Relaxed structures: CuTi2Te4

In CuTi2Te4, one Cu atom in 4 was replaced by Cr, Ag or In. All runs used one cell of 28 atoms, in which the atoms and the lattice relaxed.

CuTi2Te4 (I41/amd), spin-polarized, relaxed in r2SCAN:
{"group": "I4_1/amd", "origin": 2, "cell": {"a": 8.036, "c": 11.361}, "sites": [["Cu", "4a", 0, 0.25, 0.875], ["Te", "16h", 0, 0.007, 0.2535], ["Ti", "8d", 0, 0, 0.5]]}

CuTi2Te4 (I41/amd), spin-polarized, relaxed in PBEsol:
{"group": "I4_1/amd", "origin": 2, "cell": {"a": 7.914, "c": 11.185}, "sites": [["Cu", "4a", 0, 0.25, 0.875], ["Te", "16h", 0, 0.0062, 0.2529], ["Ti", "8d", 0, 0, 0.5]]}

Cr substituting for Cu in CuTi2Te4 (I41/amd), 1 in 4, spin-polarized, relaxed in r2SCAN:
{"group": "P-4m2", "cell": {"a": 8.087, "c": 11.439}, "sites": [["Cr", "1a", 0, 0, 0], ["Cu", "1c", 0.5, 0.5, 0.5], ["Cu", "2g", 0, 0.5, 0.75], ["Te", "4j", 0, 0.242, 0.6227], ["Te", "4j", 0, 0.2656, 0.134], ["Te", "4k", 0.2427, 0.5, 0.3727], ["Te", "4k", 0.2553, 0.5, 0.8794], ["Ti", "4j", 0, 0.2502, 0.3796], ["Ti", "4k", 0.2579, 0.5, 0.126]]}

Cr substituting for Cu in CuTi2Te4 (I41/amd), 1 in 4, spin-polarized, relaxed in PBEsol:
{"group": "P-4m2", "cell": {"a": 7.961, "c": 11.253}, "sites": [["Cr", "1a", 0, 0, 0], ["Cu", "1c", 0.5, 0.5, 0.5], ["Cu", "2g", 0, 0.5, 0.7488], ["Te", "4j", 0, 0.242, 0.6236], ["Te", "4j", 0, 0.2647, 0.1325], ["Te", "4k", 0.2437, 0.5, 0.3723], ["Te", "4k", 0.2527, 0.5, 0.8789], ["Ti", "4j", 0, 0.2507, 0.3799], ["Ti", "4k", 0.2608, 0.5, 0.1248]]}

Ag substituting for Cu in CuTi2Te4 (I41/amd), 1 in 4, spin-polarized, relaxed in r2SCAN:
{"group": "P-4m2", "cell": {"a": 8.088, "c": 11.444}, "sites": [["Ag", "1a", 0, 0, 0], ["Cu", "1c", 0.5, 0.5, 0.5], ["Cu", "2g", 0, 0.5, 0.7501], ["Te", "4j", 0, 0.2417, 0.6231], ["Te", "4j", 0, 0.2695, 0.1366], ["Te", "4k", 0.2433, 0.5, 0.3733], ["Te", "4k", 0.2549, 0.5, 0.8799], ["Ti", "4j", 0, 0.2509, 0.3795], ["Ti", "4k", 0.257, 0.5, 0.1267]]}

Ag substituting for Cu in CuTi2Te4 (I41/amd), 1 in 4, spin-polarized, relaxed in PBEsol:
{"group": "P-4m2", "cell": {"a": 7.966, "c": 11.261}, "sites": [["Ag", "1a", 0, 0, 0], ["Cu", "1c", 0.5, 0.5, 0.5], ["Cu", "2g", 0, 0.5, 0.7491], ["Te", "4j", 0, 0.242, 0.624], ["Te", "4j", 0, 0.2698, 0.1356], ["Te", "4k", 0.2438, 0.5, 0.3732], ["Te", "4k", 0.2523, 0.5, 0.8794], ["Ti", "4j", 0, 0.2503, 0.3798], ["Ti", "4k", 0.2606, 0.5, 0.1254]]}

In substituting for Cu in CuTi2Te4 (I41/amd), 1 in 4, spin-polarized, relaxed in r2SCAN:
{"group": "P-4m2", "cell": {"a": 8.141, "c": 11.478}, "sites": [["Cu", "1c", 0.5, 0.5, 0.5], ["Cu", "2g", 0, 0.5, 0.7458], ["In", "1a", 0, 0, 0], ["Te", "4j", 0, 0.2407, 0.6241], ["Te", "4j", 0, 0.2823, 0.1369], ["Te", "4k", 0.2437, 0.5, 0.3705], ["Te", "4k", 0.2474, 0.5, 0.88], ["Ti", "4j", 0, 0.2484, 0.3826], ["Ti", "4k", 0.2786, 0.5, 0.1234]]}

In substituting for Cu in CuTi2Te4 (I41/amd), 1 in 4, spin-polarized, relaxed in PBEsol:
{"group": "P-4m2", "cell": {"a": 8.008, "c": 11.307}, "sites": [["Cu", "1c", 0.5, 0.5, 0.5], ["Cu", "2g", 0, 0.5, 0.7421], ["In", "1a", 0, 0, 0], ["Te", "4j", 0, 0.2368, 0.6268], ["Te", "4j", 0, 0.2854, 0.1376], ["Te", "4k", 0.2454, 0.5, 0.3676], ["Te", "4k", 0.2456, 0.5, 0.8747], ["Ti", "4j", 0, 0.2523, 0.3871], ["Ti", "4k", 0.2818, 0.5, 0.113]]}
